Relaxed point defects in LuMgCu (P-62m)

Each is one defect in a periodic cell, named by the atoms that it adds and removes. Nearby atoms may have rearranged, and its site needn't be the most stable one. Unless it was free, the lattice is the bulk crystal's, which may come from another functional.

One Lu vacancy (Cu18Lu17Mg18), relaxed in r2SCAN:
53
Lattice="7.2822 0 -7.8571 -3.6411 6.3065 -7.8571 3.6411 6.3065 7.8571" pbc="T T T"
Lu 0.646 6.307 -11.917
Lu 5.112 3.729 -11.769
Cu 3.607 6.307 -11.79
Lu 5.112 8.884 -11.769
Mg 5.404 6.307 -9.83
Mg 2.659 4.803 -9.73
Mg -1.612 6.307 -9.657
Mg 2.659 7.81 -9.73
Lu 5.145 3.701 -7.854
Cu -3.576 6.307 -7.888
Lu 5.145 8.912 -7.854
Cu 3.801 6.307 -7.835
Mg 6.427 1.534 -5.955
Mg 2.64 4.789 -5.997
Mg -1.692 6.307 -6.029
Mg 2.64 7.824 -5.997
Mg 6.427 11.079 -5.955
Cu 3.619 2.108 -5.944
Cu 7.29 4.21 -5.867
Cu 7.29 8.403 -5.867
Cu 3.619 10.505 -5.944
Cu -0.028 4.11 -5.788
Mg 5.444 6.307 -5.837
Cu -0.028 8.503 -5.788
Lu 5.14 3.678 -3.969
Cu 3.554 6.307 -3.998
Lu 5.14 8.935 -3.969
Lu 1.542 2.594 -3.911
Lu 7.928 6.307 -3.874
Lu 1.542 10.019 -3.911
Lu 0.598 6.307 -3.847
Cu 3.652 2.196 -2.05
Cu -0.011 4.208 -1.959
Cu 7.247 4.193 -1.959
Mg 2.744 4.786 -1.979
Mg 5.384 6.307 -2.036
Mg 2.744 7.827 -1.979
Cu -0.011 8.406 -1.959
Cu 7.247 8.42 -1.959
Cu 3.652 10.417 -2.05
Mg -0.862 1.559 -1.944
Mg -0.862 11.054 -1.944
Lu 1.508 2.705 0.009
Lu 5.12 3.804 -0.006
Lu 0.63 6.307 0.007
Cu 3.612 6.307 0.008
Lu 7.886 6.307 -0.03
Lu 5.12 8.81 -0.006
Lu 1.508 9.908 0.009
Mg 2.751 4.79 2.028
Mg 5.406 6.307 1.97
Mg 2.751 7.823 2.028
Cu 3.736 6.307 4.011

One Mg vacancy (Cu18Lu18Mg17), relaxed in r2SCAN:
53
Lattice="7.2822 0 -7.8571 -3.6411 6.3065 -7.8571 3.6411 6.3065 7.8571" pbc="T T T"
Lu 5.248 3.712 -11.837
Lu 0.489 6.305 -11.772
Lu 5.248 8.899 -11.837
Mg 2.755 4.784 -9.883
Mg 2.755 7.826 -9.883
Mg 5.424 6.305 -9.804
Cu 3.633 6.305 -7.883
Lu 5.171 3.686 -7.824
Lu 0.546 6.305 -7.788
Lu 5.171 8.924 -7.824
Cu -3.58 6.305 -7.742
Cu 3.662 2.103 -5.869
Cu 0.022 4.212 -5.894
Mg 2.761 4.775 -5.878
Cu -1.739 6.305 -5.945
Mg 5.415 6.305 -5.865
Mg 2.761 7.835 -5.878
Cu 0.022 8.398 -5.894
Cu 3.662 10.508 -5.869
Cu 7.287 4.182 -5.849
Cu 7.287 8.429 -5.849
Mg 6.459 1.482 -5.747
Mg 6.459 11.128 -5.747
Lu 0.559 6.305 -4.004
Lu 1.511 2.599 -3.935
Lu 5.134 3.73 -3.909
Cu 3.623 6.305 -3.879
Lu 7.94 6.305 -3.928
Lu 5.134 8.88 -3.909
Lu 1.511 10.011 -3.935
Cu 7.319 4.182 -1.973
Cu 7.319 8.428 -1.973
Cu 3.633 2.093 -1.947
Cu -0.007 4.202 -1.942
Mg 2.71 4.744 -1.923
Mg 5.453 6.305 -1.935
Mg 2.71 7.866 -1.923
Cu -0.007 8.408 -1.942
Cu 3.633 10.518 -1.947
Lu 5.182 3.678 0.002
Cu 3.648 6.305 -0.01
Lu 7.964 6.305 0.043
Lu 5.182 8.932 0.002
Lu 1.517 2.505 0.115
Lu 0.607 6.305 0.056
Lu 1.517 10.105 0.115
Mg 2.767 4.765 1.94
Mg 5.42 6.305 1.92
Mg 2.767 7.845 1.94
Cu 3.658 6.305 3.916
Mg 2.774 4.769 5.918
Mg 5.387 6.305 5.912
Mg 2.774 7.841 5.918

One Cu vacancy (Cu17Lu18Mg18), relaxed in r2SCAN:
53
Lattice="7.2822 0 -7.8571 -3.6411 6.3065 -7.8571 3.6411 6.3065 7.8571" pbc="T T T"
Cu 3.641 6.307 -11.872
Lu 5.139 3.712 -11.817
Lu 0.645 6.307 -11.817
Lu 5.139 8.901 -11.817
Mg 2.761 4.782 -9.829
Mg 5.402 6.307 -9.829
Mg 2.761 7.831 -9.829
Mg 6.393 1.54 -9.704
Mg -1.863 6.307 -9.704
Mg 6.393 11.073 -9.704
Lu 5.118 3.749 -7.848
Lu 0.688 6.307 -7.848
Cu 3.641 6.307 -7.82
Lu 5.118 8.864 -7.848
Mg 6.4 1.528 -6.021
Mg -1.877 6.307 -6.021
Mg 6.4 11.085 -6.021
Cu 3.631 2.093 -5.897
Cu -0.003 4.191 -5.897
Cu 7.295 4.208 -5.897
Mg 2.738 4.742 -5.865
Mg 5.447 6.307 -5.865
Mg 2.738 7.871 -5.865
Cu -0.003 8.422 -5.897
Cu 7.295 8.405 -5.897
Cu 3.631 10.52 -5.897
Cu 3.641 6.307 -3.958
Lu 1.49 2.58 -3.888
Lu 5.17 3.658 -3.941
Lu 0.583 6.307 -3.941
Lu 7.944 6.307 -3.888
Lu 5.17 8.955 -3.941
Lu 1.49 10.033 -3.888
Cu 3.651 2.093 -1.964
Cu -0.013 4.209 -1.964
Cu 7.285 4.191 -1.964
Mg 2.759 4.779 -2.026
Mg 5.405 6.307 -2.026
Mg 2.759 7.834 -2.026
Cu -0.013 8.404 -1.964
Cu 7.285 8.422 -1.964
Cu 3.651 10.52 -1.964
Lu 1.585 2.745 -0.003
Lu 5.138 3.715 -0.013
Lu 0.648 6.307 -0.013
Cu 3.641 6.307 -0.026
Lu 7.754 6.307 -0.003
Lu 5.138 8.899 -0.013
Lu 1.585 9.868 -0.003
Mg 2.769 4.797 2.003
Mg 5.384 6.307 2.003
Mg 2.769 7.816 2.003
Cu 3.641 6.307 4.032
